Relaxed structures from a DFT study of Si on Ga's site next to a vacancy of Zn in InGaZnO4 (P2/m)

They can include metastable forms and reference structures, such as a clean host or a free molecule. Learned potentials proposed many of the starting structures, and made any amorphous part.

A periodic cell (Ga23In24O96SiZn23, charge -1), relaxed in HSE06:
167
Lattice="-9.4983 3.2922 -8.6329 -2.0037 -9.8765 8.6329 -7.7547 6.5843 8.6329" pbc="T T T"
O -11.447 4.897 -5.447
O -8.644 3.301 -5.335
In -7.645 1.615 -4.377
In -10.468 -0.031 -4.265
In -10.489 3.311 -4.245
O -6.607 0.001 -3.317
O -12.395 3.271 -3.299
O -9.578 1.67 -3.16
O -9.567 -1.7 -3.147
Zn -12.447 -0.016 -1.305
Zn -6.686 -0.011 -1.346
Zn -12.445 3.295 -1.298
Zn -6.693 3.277 -1.335
Zn -12.42 6.592 -1.343
Ga -9.558 -1.665 -1.221
Ga -9.543 1.644 -1.225
Ga -3.801 1.617 -1.234
Ga -9.533 4.95 -1.232
Ga -15.308 8.21 -1.126
O -10.483 -3.309 -1
O -10.461 -0.007 -1.032
O -4.694 -0.049 -0.994
O -10.448 3.302 -1.034
O -13.421 4.958 -0.989
O -7.711 -1.646 -0.909
O -13.473 1.634 -0.945
O -7.698 1.63 -0.925
O -15.249 4.842 0.821
O -15.224 8.301 0.835
O -9.56 -4.973 0.949
O -9.546 -1.655 0.941
O -9.528 1.637 0.928
O -3.824 1.649 0.939
O -9.522 4.945 0.922
O -12.555 -0.014 1.025
O -12.532 3.282 1.019
O -6.785 3.291 1.029
O -12.53 6.59 1.04
O -12.567 -3.338 1.071
O -6.777 -3.291 1.062
O -3.613 -1.597 1.15
O -1.217 -0.24 1.139
O -6.775 -0.008 1.056
Ga -7.707 -4.948 1.235
Ga -7.699 -1.649 1.25
Ga -13.466 1.649 1.22
Ga -13.475 4.949 1.202
Zn -10.584 -6.692 1.316
Zn -10.569 -3.319 1.311
Zn -4.781 -3.262 1.314
Ga -13.461 -1.668 1.252
Zn -10.57 -0.002 1.32
Zn -4.806 -0.005 1.347
Ga -7.685 1.643 1.27
Zn -10.556 3.295 1.293
Si -2.016 -1.656 1.532
O -13.469 4.935 3.144
O -7.701 -4.947 3.189
O -13.456 -1.638 3.191
O -7.706 -1.64 3.198
O -1.966 -1.643 3.207
O -13.46 1.638 3.169
O -7.689 1.651 3.204
O -7.681 4.928 3.194
O -13.442 8.253 3.176
O -10.604 -3.289 3.303
O -4.848 -3.287 3.314
O -10.617 0.01 3.307
O -4.856 -0.015 3.336
O -16.366 3.278 3.317
O -10.604 3.289 3.275
O -10.596 6.59 3.277
O -4.862 3.295 3.352
O -16.394 6.58 3.399
In -12.524 3.289 4.235
In -12.516 6.594 4.233
In -6.758 -6.595 4.34
In -9.63 -4.947 4.297
In -3.876 -4.939 4.32
In -12.503 -3.288 4.285
In -6.762 -3.299 4.302
In -9.632 -1.641 4.314
In -12.503 0.013 4.328
In -15.386 1.656 4.324
In -9.629 1.66 4.304
In -9.62 4.934 4.288
In -15.39 4.963 4.26
In -3.917 -1.652 4.379
In -15.389 -1.637 4.362
In -6.761 0.01 4.356
In -3.893 1.638 4.355
In -6.741 3.296 4.44
O -8.678 -6.607 5.3
O -2.914 -6.597 5.332
O -14.373 -3.3 5.297
O -8.661 -3.298 5.313
O -2.892 -3.292 5.329
O -14.392 0.026 5.322
O -8.684 0.007 5.32
O -14.399 3.311 5.306
O -8.684 3.293 5.307
O -11.608 4.94 5.323
O -11.547 -4.916 5.449
O -5.806 -4.942 5.442
O -5.826 -1.674 5.449
O -11.555 -1.64 5.436
O -11.563 1.687 5.449
O -5.787 -8.258 5.454
O -17.313 1.643 5.458
O -5.789 1.614 5.46
Ga -11.548 4.947 7.203
Zn -8.713 6.549 7.229
Zn -2.956 -6.621 7.321
Zn -8.695 -3.284 7.305
Zn -14.44 0.013 7.321
Zn -8.701 0.041 7.319
Zn -14.448 3.304 7.29
Ga -5.811 -4.956 7.394
Ga -11.546 -1.622 7.384
Ga -5.83 -1.646 7.409
Ga -17.332 1.624 7.408
Ga -11.539 1.686 7.401
O -6.732 3.296 7.415
Zn -8.675 3.359 7.366
O -6.746 -0.021 7.527
Ga -5.819 1.663 7.5
O -9.763 4.963 7.464
O -6.711 -6.61 7.559
O -12.44 -3.276 7.596
O -6.72 -3.312 7.592
O -15.421 -1.646 7.627
O -18.288 0.013 7.611
O -12.444 0.031 7.567
O -12.451 3.36 7.645
O -3.965 -4.969 7.708
O -9.694 -4.94 7.693
O -9.704 -1.628 7.703
O -15.479 1.665 7.709
O -9.697 1.7 7.74
O -3.953 -8.288 7.779
O -5.812 -1.644 9.547
O -5.806 -4.956 9.559
O -11.538 -1.62 9.559
O -11.563 1.66 9.561
O -8.797 -3.276 9.676
O -14.524 0.009 9.652
O -8.809 0.058 9.681
O -9.119 3.518 9.713
Ga -3.991 -8.291 9.885
Ga -9.688 -4.934 9.894
Zn -12.559 -3.279 9.92
Ga -15.457 -1.646 9.856
Ga -9.692 -1.609 9.866
Ga -9.712 1.729 9.887
Zn -6.83 -6.581 10.009
Zn -6.813 -3.29 9.956
Zn -12.565 0.016 9.957
Zn -6.822 0.057 9.964
O -9.692 -1.63 11.811
O -9.712 1.657 11.834
O -6.841 -3.287 11.941
O -12.617 0.006 11.95
In -8.742 -3.294 12.94
In -11.631 -1.644 12.911
In -8.76 -0.005 12.955
O -10.656 -3.271 13.893
O -7.798 -4.888 14.096

A periodic cell (Ga23In24O96SiZn23, charge -1), relaxed in DD-r2SCAN (24.7% exact exchange):
167
Lattice="-9.4467 3.2725 -8.5453 -1.9887 -9.8174 8.5453 -7.7065 6.545 8.5453" pbc="T T T"
O -11.384 4.867 -5.391
O -8.6 3.285 -5.285
In -7.604 1.607 -4.343
In -10.41 -0.03 -4.222
In -10.431 3.291 -4.197
O -6.576 0.002 -3.282
O -12.326 3.251 -3.259
O -9.513 -1.688 -3.113
O -9.522 1.658 -3.126
Zn -12.375 -0.016 -1.282
Zn -6.649 -0.009 -1.326
Zn -12.373 3.274 -1.273
Zn -6.656 3.258 -1.313
Zn -12.349 6.552 -1.315
Ga -9.506 -1.654 -1.203
Ga -9.49 1.634 -1.207
Ga -3.783 1.609 -1.212
Ga -9.481 4.92 -1.211
Ga -15.224 8.16 -1.111
O -10.424 -3.287 -0.986
O -10.402 -0.006 -1.017
O -4.672 -0.046 -0.975
O -10.389 3.282 -1.021
O -13.348 4.926 -0.975
O -7.67 -1.635 -0.898
O -13.399 1.624 -0.936
O -7.657 1.62 -0.912
O -15.164 4.817 0.822
O -15.139 8.25 0.837
O -9.504 -4.942 0.943
O -9.492 -1.644 0.935
O -9.473 1.629 0.924
O -3.8 1.641 0.934
O -9.466 4.914 0.917
O -12.484 -0.013 1.015
O -6.739 -0.008 1.047
O -12.461 3.263 1.008
O -6.746 3.271 1.018
O -12.457 6.551 1.027
O -12.495 -3.317 1.061
O -6.74 -3.271 1.05
O -3.588 -1.588 1.124
O -1.208 -0.233 1.119
Ga -7.662 -4.918 1.22
Ga -13.382 -1.657 1.237
Ga -7.655 -1.638 1.233
Ga -13.388 1.639 1.207
Ga -13.398 4.921 1.185
Zn -10.531 -6.646 1.292
Zn -10.511 -3.297 1.294
Zn -4.756 -3.239 1.293
Zn -10.512 -0.001 1.303
Zn -4.781 -0.006 1.323
Ga -7.64 1.634 1.253
Zn -10.498 3.276 1.279
Si -2 -1.645 1.508
O -13.383 1.627 3.138
O -13.388 4.906 3.112
O -13.36 8.205 3.142
O -7.655 -4.918 3.156
O -13.378 -1.627 3.16
O -7.661 -1.63 3.165
O -1.955 -1.632 3.172
O -7.643 1.643 3.173
O -10.543 3.271 3.245
O -7.637 4.896 3.165
O -10.534 6.548 3.245
O -10.543 -3.268 3.27
O -4.818 -3.265 3.277
O -10.556 0.011 3.275
O -4.825 -0.016 3.298
O -16.272 3.255 3.281
O -4.836 3.276 3.32
O -16.302 6.54 3.353
In -12.43 -3.268 4.246
In -12.451 3.271 4.197
In -15.301 4.933 4.211
In -12.443 6.554 4.193
In -6.719 -6.556 4.3
In -9.574 -4.917 4.255
In -3.853 -4.909 4.275
In -6.722 -3.279 4.259
In -15.299 -1.627 4.323
In -9.577 -1.631 4.273
In -3.893 -1.642 4.34
In -12.431 0.013 4.289
In -6.722 0.009 4.311
In -15.297 1.646 4.285
In -3.869 1.628 4.312
In -9.573 1.65 4.266
In -9.566 4.905 4.258
In -6.703 3.276 4.405
O -8.629 -6.569 5.25
O -2.897 -6.556 5.282
O -14.289 -3.281 5.251
O -8.609 -3.279 5.264
O -2.874 -3.273 5.28
O -14.309 0.026 5.277
O -8.632 0.007 5.272
O -14.316 3.293 5.258
O -8.635 3.272 5.265
O -11.545 4.912 5.28
O -5.753 -8.21 5.405
O -11.48 -4.885 5.4
O -5.771 -4.91 5.391
O -5.794 -1.664 5.398
O -11.489 -1.631 5.387
O -17.214 1.633 5.408
O -5.753 1.601 5.411
O -11.497 1.677 5.401
Ga -11.483 4.919 7.148
Zn -8.642 -3.265 7.241
Zn -14.362 3.285 7.226
Zn -8.66 6.512 7.169
Zn -2.936 -6.581 7.255
Ga -5.778 -4.925 7.327
Ga -11.48 -1.613 7.319
Ga -5.796 -1.637 7.34
Zn -14.353 0.014 7.259
Zn -8.649 0.041 7.255
Ga -17.232 1.616 7.341
Ga -11.473 1.677 7.336
Zn -8.621 3.341 7.31
O -6.69 3.276 7.341
Ga -5.786 1.653 7.426
O -9.707 4.936 7.385
O -6.67 -6.569 7.488
O -12.367 -3.257 7.525
O -6.679 -3.292 7.522
O -18.18 0.013 7.543
O -12.37 0.031 7.499
O -6.705 -0.021 7.46
O -9.638 -4.911 7.616
O -3.942 -4.939 7.631
O -15.333 -1.636 7.556
O -9.647 -1.619 7.627
O -15.39 1.656 7.632
O -12.379 3.339 7.578
O -3.931 -8.237 7.701
O -9.642 1.689 7.663
O -5.768 -4.927 9.465
O -11.468 -1.612 9.466
O -5.775 -1.635 9.454
O -11.49 1.651 9.469
O -8.744 -3.259 9.579
O -14.439 0.009 9.551
O -8.757 0.055 9.581
O -9.058 3.496 9.605
Ga -3.962 -8.239 9.781
Ga -9.627 -4.907 9.792
Zn -12.484 -3.262 9.817
Ga -15.364 -1.637 9.75
Ga -9.632 -1.601 9.762
Zn -12.491 0.017 9.849
Ga -9.647 1.716 9.781
Zn -6.789 -6.542 9.904
Zn -6.773 -3.272 9.851
Zn -6.783 0.053 9.856
O -9.632 -1.62 11.69
O -9.652 1.648 11.711
O -6.797 -3.269 11.82
O -12.542 0.006 11.827
In -8.689 -3.274 12.809
In -11.56 -1.634 12.781
In -8.705 -0.005 12.825
O -10.589 -3.248 13.76
O -7.749 -4.855 13.962

A periodic cell (Ga23In24O96SiZn23, charge -1), relaxed in r2SCAN:
167
Lattice="-9.5138 3.2959 -8.5977 -2.0024 -9.8877 8.5977 -7.7605 6.5918 8.5977" pbc="T T T"
O -11.465 4.901 -5.427
O -8.663 3.308 -5.325
In -7.659 1.617 -4.37
In -10.482 -0.03 -4.246
In -10.505 3.313 -4.222
O -6.623 0.003 -3.296
O -12.414 3.275 -3.271
O -9.578 -1.701 -3.128
O -9.587 1.67 -3.142
Zn -12.463 -0.017 -1.286
Zn -6.696 -0.01 -1.332
Zn -12.462 3.299 -1.277
Zn -6.703 3.281 -1.318
Zn -12.437 6.599 -1.32
Ga -9.574 -1.666 -1.205
Ga -9.558 1.646 -1.209
Ga -3.811 1.62 -1.216
Ga -9.549 4.956 -1.214
Ga -15.335 8.217 -1.117
O -10.504 -3.311 -0.986
O -10.481 -0.006 -1.018
O -4.709 -0.049 -0.973
O -10.468 3.306 -1.021
O -13.442 4.963 -0.976
O -7.72 -1.647 -0.901
O -13.491 1.636 -0.939
O -7.707 1.631 -0.913
O -15.279 4.861 0.83
O -15.254 8.298 0.846
O -9.573 -4.978 0.946
O -9.561 -1.656 0.938
O -9.543 1.64 0.927
O -3.829 1.652 0.937
O -9.536 4.95 0.921
O -12.567 -0.013 1.015
O -6.779 -0.008 1.047
O -12.546 3.286 1.009
O -6.787 3.295 1.017
O -12.541 6.598 1.031
O -12.578 -3.342 1.062
O -6.781 -3.294 1.051
O -3.61 -1.6 1.128
O -1.213 -0.241 1.123
Ga -7.714 -4.952 1.224
Ga -13.476 -1.67 1.24
Ga -7.707 -1.65 1.236
Ga -13.481 1.65 1.211
Ga -13.495 4.956 1.188
Zn -10.603 -6.696 1.296
Zn -10.584 -3.322 1.298
Zn -4.788 -3.26 1.297
Zn -10.585 -0.001 1.307
Zn -4.811 -0.01 1.327
Ga -7.692 1.645 1.256
Zn -10.572 3.3 1.283
Si -2.012 -1.659 1.517
O -13.486 4.941 3.127
O -7.709 -4.954 3.173
O -13.473 -1.638 3.176
O -7.716 -1.641 3.181
O -1.968 -1.646 3.193
O -13.478 1.637 3.155
O -7.696 1.655 3.189
O -7.69 4.929 3.181
O -13.457 8.266 3.158
O -10.616 -3.292 3.282
O -4.851 -3.287 3.29
O -10.631 0.01 3.287
O -4.858 -0.017 3.311
O -16.387 3.278 3.296
O -10.618 3.294 3.256
O -4.87 3.3 3.334
O -10.608 6.596 3.257
O -16.418 6.586 3.359
In -12.54 3.294 4.222
In -15.411 4.969 4.24
In -12.532 6.602 4.216
In -6.766 -6.603 4.328
In -9.642 -4.953 4.281
In -3.88 -4.943 4.302
In -12.517 -3.292 4.271
In -6.77 -3.303 4.285
In -15.406 -1.639 4.348
In -9.644 -1.643 4.3
In -12.519 0.013 4.317
In -6.769 0.009 4.335
In -3.895 1.64 4.336
In -15.405 1.658 4.313
In -9.641 1.662 4.289
In -9.634 4.94 4.283
In -3.919 -1.654 4.367
In -6.751 3.3 4.432
O -8.692 -6.616 5.289
O -2.918 -6.603 5.322
O -14.391 -3.304 5.291
O -8.67 -3.302 5.303
O -2.894 -3.297 5.321
O -14.41 0.025 5.318
O -8.693 0.008 5.311
O -14.417 3.317 5.298
O -8.697 3.294 5.302
O -11.628 4.947 5.312
O -5.793 -8.27 5.441
O -11.56 -4.919 5.436
O -5.811 -4.945 5.428
O -5.835 -1.676 5.434
O -11.569 -1.643 5.424
O -17.336 1.643 5.445
O -5.792 1.611 5.448
O -11.577 1.691 5.437
Ga -11.563 4.955 7.194
Zn -8.721 6.556 7.214
Zn -2.957 -6.629 7.303
Zn -8.703 -3.288 7.288
Zn -14.455 0.014 7.308
Zn -8.71 0.043 7.302
Zn -14.462 3.308 7.274
Ga -5.819 -4.961 7.376
Ga -11.561 -1.624 7.368
Ga -5.839 -1.648 7.389
Ga -17.355 1.626 7.391
Ga -11.554 1.689 7.384
O -6.745 3.299 7.383
Zn -8.683 3.367 7.355
O -9.772 4.97 7.426
O -6.723 -6.617 7.537
O -12.462 0.032 7.548
O -6.757 -0.021 7.51
Ga -5.83 1.666 7.472
O -12.46 -3.28 7.577
O -6.731 -3.316 7.574
O -15.44 -1.648 7.608
O -18.316 0.012 7.6
O -12.469 3.366 7.632
O -3.967 -4.975 7.682
O -9.702 -4.945 7.667
O -9.711 -1.63 7.676
O -15.495 1.669 7.681
O -9.704 1.704 7.713
O -3.953 -8.299 7.75
O -5.812 -4.963 9.521
O -11.551 -1.622 9.521
O -5.818 -1.645 9.511
O -11.573 1.664 9.525
O -8.8 -3.281 9.633
O -14.535 0.009 9.603
O -8.811 0.058 9.634
O -9.112 3.524 9.66
Ga -3.987 -8.301 9.839
Ga -9.693 -4.941 9.847
Ga -15.474 -1.648 9.804
Ga -9.698 -1.61 9.818
Ga -9.713 1.732 9.838
Zn -12.573 -3.284 9.874
Zn -6.82 -3.294 9.907
Zn -12.578 0.018 9.907
Zn -6.828 0.056 9.914
Zn -6.836 -6.59 9.961
O -9.701 -1.63 11.758
O -9.718 1.661 11.781
O -6.844 -3.292 11.885
O -12.63 0.007 11.893
In -8.749 -3.297 12.884
In -11.642 -1.645 12.859
In -8.767 -0.005 12.905
O -10.662 -3.272 13.849
O -7.802 -4.888 14.053
